Relaxed structures: P4/nmm SnO(001) on P4/nmm BiOF(001)

1 cell of SnO(001) on 1 of BiOF(001), with [010] along [100]; the film is strained by −1.8% and −1.8% in the plane and +1.5% along its normal. The learned potential PET-MAD placed the film on the substrate, for up to three pairs of terminations. DFT then relaxed up to 6 Å on each side of the interface, with the rest of the substrate held and the rest of the film rigid, and the same atoms of each slab alone.

The strained slab of P4/nmm SnO(001) alone (10 O and 10 Sn atoms), relaxed in r2SCAN+rVV10:
20
Lattice="3.7289 0 0 0 3.7289 0 0 0 35.84" pbc="T T F"
Sn 2.01 0.127 6.981
O 0.146 0.127 8.16
O 2.011 1.992 8.16
Sn 0.146 1.992 9.335
Sn 2.014 0.126 11.905
O 0.149 0.127 13.079
O 2.014 1.99 13.079
Sn 0.15 1.991 14.253
Sn 2.014 0.126 16.746
O 0.149 0.127 17.92
O 2.014 1.99 17.919
Sn 0.15 1.991 19.094
Sn 2.014 0.126 21.587
O 0.149 0.127 22.76
O 2.014 1.99 22.76
Sn 0.15 1.991 23.934
Sn 2.009 0.13 26.53
O 0.143 0.131 27.7
O 2.007 1.995 27.707
Sn 0.143 1.994 28.89
